Relaxed structures from a DFT study of the fcc Rh(111) / 7 atomic planes of N-terminated rock-salt TiN(111) / fcc Rh(111) junction

They can include metastable forms and reference structures, such as a clean host or a free molecule. Learned potentials proposed many of the starting structures, and made any amorphous part.

One of the parted halves (N28Rh45Ti21), relaxed in r2SCAN with the first 18 atoms held:
94
Lattice="8.0143 0 0 -4.0072 6.9406 0 0 0 42" pbc="T T F"
Rh 0 1.542 6.5
Rh 2.671 1.542 6.5
Rh 5.343 1.542 6.5
Rh -1.336 3.856 6.5
Rh 1.336 3.856 6.5
Rh 4.007 3.856 6.5
Rh -2.671 6.169 6.5
Rh 0 6.169 6.5
Rh 2.671 6.169 6.5
Rh 1.336 0.771 8.702
Rh 4.007 0.771 8.702
Rh 6.679 0.771 8.702
Rh 0 3.085 8.702
Rh 2.671 3.085 8.702
Rh 5.343 3.085 8.702
Rh -1.336 5.398 8.702
Rh 1.336 5.398 8.702
Rh 4.007 5.398 8.702
Rh 5.339 0.005 10.875
Rh -1.329 2.314 10.875
Rh 1.335 2.31 10.884
Rh 4.011 2.314 10.884
Rh -2.667 4.625 10.883
Rh 0.001 4.632 10.883
Rh 2.67 4.63 10.884
Rh -1.34 6.939 10.883
Rh 4.004 6.936 10.876
Rh 2.664 1.544 13.093
Rh 5.32 1.524 13.08
Rh -0.004 1.574 13.08
Rh -1.357 3.857 13.085
Rh 1.341 3.865 13.093
Rh 4.012 3.851 13.094
Rh -2.661 6.189 13.086
Rh 0.011 6.153 13.085
Rh 2.699 6.16 13.078
Rh 6.679 0.771 15.182
Rh -1.335 5.399 15.227
Rh 3.95 0.713 15.327
Rh 1.257 0.835 15.314
Rh 5.329 2.986 15.313
Rh 2.672 3.085 15.256
Rh -0.022 3.167 15.327
Rh 1.43 5.437 15.313
Rh 4.087 5.379 15.327
N 3.254 0.095 17.143
N -0.217 4.082 17.144
N 4.971 5.094 17.144
N 0.42 1.087 17.165
N 5.528 2.144 17.167
N 2.67 3.09 17.241
N 2.059 6.039 17.166
Ti 4.958 0.468 18.061
Ti 2.119 1.417 18.089
Ti -0.746 2.42 18.059
Ti 4.393 3.45 18.088
Ti 1.496 4.403 18.088
Ti 3.796 6.383 18.061
Ti -1.338 5.404 18.15
N 6.677 0.776 19.425
N -1.914 3.751 19.447
N 0.382 5.73 19.447
N -2.48 6.73 19.447
N 3.814 1.759 19.451
N 0.944 2.764 19.451
N 3.25 4.747 19.451
Ti 0.387 1.094 20.625
Ti 5.538 2.111 20.625
Ti 2.082 6.063 20.625
Ti 3.256 0.117 20.665
Ti 2.67 3.089 20.656
Ti -0.199 4.067 20.665
Ti 4.95 5.085 20.665
N 4.961 0.445 21.756
N 2.101 1.441 21.757
N -0.767 2.428 21.755
N 4.383 3.422 21.758
N 1.526 4.408 21.758
N -1.337 5.404 21.759
N 3.815 6.397 21.755
Ti 6.678 0.777 23.286
Ti 3.816 1.77 23.3
Ti 0.955 2.759 23.3
Ti -1.91 3.751 23.304
Ti 3.242 4.743 23.3
Ti 0.383 5.734 23.304
Ti -2.482 6.728 23.304
N 3.244 0.117 24.031
N 0.379 1.108 24.027
N 5.534 2.098 24.028
N 2.671 3.091 24.033
N -0.191 4.081 24.031
N 4.96 5.074 24.031
N 2.099 6.068 24.027

One of the parted halves (Rh45), relaxed in r2SCAN with the first 18 atoms held:
45
Lattice="8.0143 0 0 -4.0072 6.9406 0 0 0 42" pbc="T T F"
Rh 1.318 0.761 32.554
Rh 3.99 0.761 32.554
Rh 6.661 0.761 32.554
Rh -0.017 3.075 32.554
Rh 2.654 3.075 32.554
Rh 5.326 3.075 32.554
Rh -1.353 5.388 32.554
Rh 1.318 5.388 32.554
Rh 3.99 5.388 32.554
Rh -0.017 1.532 34.756
Rh 2.654 1.532 34.756
Rh 5.326 1.532 34.756
Rh -1.353 3.846 34.756
Rh 1.318 3.846 34.756
Rh 3.99 3.846 34.756
Rh -2.689 6.16 34.756
Rh -0.017 6.16 34.756
Rh 2.654 6.16 34.756
Rh 1.319 0.767 26.003
Rh 3.989 0.766 26.004
Rh 6.663 0.765 26.005
Rh -0.018 3.079 26.003
Rh 2.655 3.078 26.004
Rh 5.327 3.081 26.004
Rh -1.352 5.392 26.003
Rh 1.318 5.394 26.004
Rh 3.99 5.393 26.005
Rh -0.017 1.534 28.164
Rh 2.654 1.534 28.164
Rh 5.326 1.535 28.164
Rh -1.353 3.848 28.164
Rh 1.319 3.849 28.164
Rh 3.991 3.848 28.164
Rh -2.689 6.162 28.164
Rh -0.017 6.161 28.165
Rh 2.655 6.162 28.163
Rh 1.318 2.305 30.362
Rh 3.99 2.305 30.361
Rh 6.662 2.305 30.362
Rh -0.018 4.618 30.362
Rh 2.655 4.618 30.362
Rh 5.326 4.618 30.362
Rh -1.352 6.932 30.362
Rh 1.319 6.932 30.362
Rh 3.99 6.931 30.362
